Relaxed crystal structures

ZrAuGa (P-6m2), relaxed in PBE:
{"group": "P-6m2", "cell": {"a": 4.387, "c": 6.77}, "sites": [["Zr", "1a", 0, 0, 0], ["Zr", "1b", 0, 0, 0.5], ["Au", "2h", "1/3", "2/3", 0.2145], ["Ga", "2i", "2/3", "1/3", 0.2851]]}

ZrGa4 (Cmmm), relaxed in PBE:
{"group": "Cmmm", "cell": {"a": 4.183, "b": 20.988, "c": 4.049}, "sites": [["Zr", "4i", 0, 0.0963, 0], ["Ga", "2b", 0.5, 0, 0], ["Ga", "2d", 0, 0, 0.5], ["Ga", "4j", 0, 0.4025, 0.5], ["Ga", "4i", 0, 0.3013, 0], ["Ga", "4j", 0, 0.2044, 0.5]]}

ZrGa4 (P4/mmm), no spin, relaxed in PBE:
{"group": "P4/mmm", "cell": {"a": 4.071, "c": 10.951}, "sites": [["Zr", "2g", 0, 0, 0.3169], ["Ga", "2e", 0, 0.5, 0.5], ["Ga", "2h", 0.5, 0.5, 0.2977], ["Ga", "4i", 0, 0.5, 0.1148]]}

ZrGa4 (I4/mmm), relaxed in PBE:
{"group": "I4/mmm", "cell": {"a": 3.982, "c": 22.817}, "sites": [["Zr", "4e", 0, 0, 0.15], ["Ga", "4d", 0, 0.5, 0.25], ["Ga", "4e", 0, 0, 0.3517], ["Ga", "8g", 0, 0.5, 0.0552]]}

ZrGa4 (I4/mmm), no spin, relaxed in PBE:
{"group": "I4/mmm", "cell": {"a": 4.04, "c": 22.107}, "sites": [["Zr", "4e", 0, 0, 0.0914], ["Ga", "4c", 0, 0.5, 0], ["Ga", "4e", 0, 0, 0.3994], ["Ga", "8g", 0, 0.5, 0.1926]]}

Zr2ZnGa7 (Pmmm), relaxed in PBE:
{"group": "Pmmm", "cell": {"a": 4.042, "b": 4.104, "c": 10.806}, "sites": [["Zr", "2q", 0, 0, 0.3122], ["Zn", "1g", 0, 0.5, 0.5], ["Ga", "1d", 0.5, 0, 0.5], ["Ga", "2t", 0.5, 0.5, 0.3083], ["Ga", "2r", 0, 0.5, 0.1161], ["Ga", "2s", 0.5, 0, 0.1154]]}

Zr2ZnGa7 (P4mm), no spin, relaxed in PBE:
{"group": "P4mm", "cell": {"a": 4.106, "c": 10.667}, "sites": [["Zr", "1a", 0, 0, 0.312], ["Zr", "1a", 0, 0, 0.6807], ["Zn", "1b", 0.5, 0.5, 0.2968], ["Ga", "1b", 0.5, 0.5, 0.6988], ["Ga", "2c", 0.5, 0, 0.4928], ["Ga", "2c", 0.5, 0, 0.1184], ["Ga", "2c", 0.5, 0, 0.8841]]}

Zr2ZnGa7 (Immm), relaxed in PBE:
{"group": "Immm", "cell": {"a": 4.007, "b": 4.055, "c": 22.01}, "sites": [["Zr", "4i", 0, 0, 0.0925], ["Zn", "2d", 0.5, 0, 0.5], ["Ga", "2b", 0, 0.5, 0.5], ["Ga", "4i", 0, 0, 0.4047], ["Ga", "4j", 0.5, 0, 0.1921], ["Ga", "4j", 0.5, 0, 0.3085]]}

Zr2ZnGa6 (Pmmm), no spin, relaxed in PBE:
{"group": "Pmmm", "cell": {"a": 4.052, "b": 4.092, "c": 19.113}, "sites": [["Zr", "2q", 0, 0, 0.1774], ["Zr", "2q", 0, 0, 0.3941], ["Zn", "2r", 0, 0.5, 0.2834], ["Ga", "2s", 0.5, 0, 0.2831], ["Ga", "2t", 0.5, 0.5, 0.1742], ["Ga", "2t", 0.5, 0.5, 0.3872], ["Ga", "2r", 0, 0.5, 0.0657], ["Ga", "2s", 0.5, 0, 0.0656], ["Ga", "1g", 0, 0.5, 0.5], ["Ga", "1d", 0.5, 0, 0.5]]}

Zr4Zn3Ga11 (Pmmm), relaxed in PBE:
{"group": "Pmmm", "cell": {"a": 4.039, "b": 4.104, "c": 19.008}, "sites": [["Zr", "2q", 0, 0, 0.1777], ["Zr", "2q", 0, 0, 0.392], ["Zn", "2r", 0, 0.5, 0.2841], ["Ga", "2s", 0.5, 0, 0.2841], ["Ga", "2t", 0.5, 0.5, 0.1751], ["Ga", "2t", 0.5, 0.5, 0.3921], ["Ga", "2r", 0, 0.5, 0.0661], ["Ga", "2s", 0.5, 0, 0.0657], ["Zn", "1g", 0, 0.5, 0.5], ["Ga", "1d", 0.5, 0, 0.5]]}

Zr2Ga7Ge (Imm2), no spin, relaxed in PBE:
{"group": "Imm2", "cell": {"a": 4.033, "b": 4.02, "c": 22.279}, "sites": [["Zr", "2a", 0, 0, 0.092], ["Zr", "2a", 0, 0, 0.9038], ["Ga", "2a", 0, 0, 0.3964], ["Ga", "2a", 0, 0, 0.5912], ["Ga", "2b", 0, 0.5, -0.0038], ["Ga", "2b", 0, 0.5, 0.4965], ["Ge", "2b", 0, 0.5, 0.1886], ["Ga", "2b", 0, 0.5, 0.3039], ["Ga", "2b", 0, 0.5, 0.6911], ["Ga", "2b", 0, 0.5, 0.8045]]}

Zr2ZnGa7 (Imm2), no spin, relaxed in PBE:
{"group": "Imm2", "cell": {"a": 4.027, "b": 4.044, "c": 22.067}, "sites": [["Zr", "2a", 0, 0, 0.092], ["Zr", "2a", 0, 0, 0.9121], ["Ga", "2a", 0, 0, 0.4013], ["Ga", "2a", 0, 0, 0.6065], ["Ga", "2b", 0, 0.5, 0.0025], ["Ga", "2b", 0, 0.5, 0.5028], ["Zn", "2b", 0, 0.5, 0.1931], ["Ga", "2b", 0, 0.5, 0.3079], ["Ga", "2b", 0, 0.5, 0.6941], ["Ga", "2b", 0, 0.5, 0.8101]]}

Zr3Ga2 (P4/mbm), relaxed in PBE:
{"group": "P4/mbm", "cell": {"a": 7.352, "c": 3.712}, "sites": [["Zr", "2a", 0, 0, 0], ["Zr", "4h", 0.1765, 0.6765, 0.5], ["Ga", "4g", 0.3767, 0.8767, 0]]}

ZrGa3Al (P4/mmm), relaxed in PBE:
{"group": "P4/mmm", "cell": {"a": 4.112, "c": 10.677}, "sites": [["Zr", "2g", 0, 0, 0.3175], ["Ga", "2e", 0, 0.5, 0.5], ["Al", "2h", 0.5, 0.5, 0.2953], ["Ga", "4i", 0, 0.5, 0.1162]]}
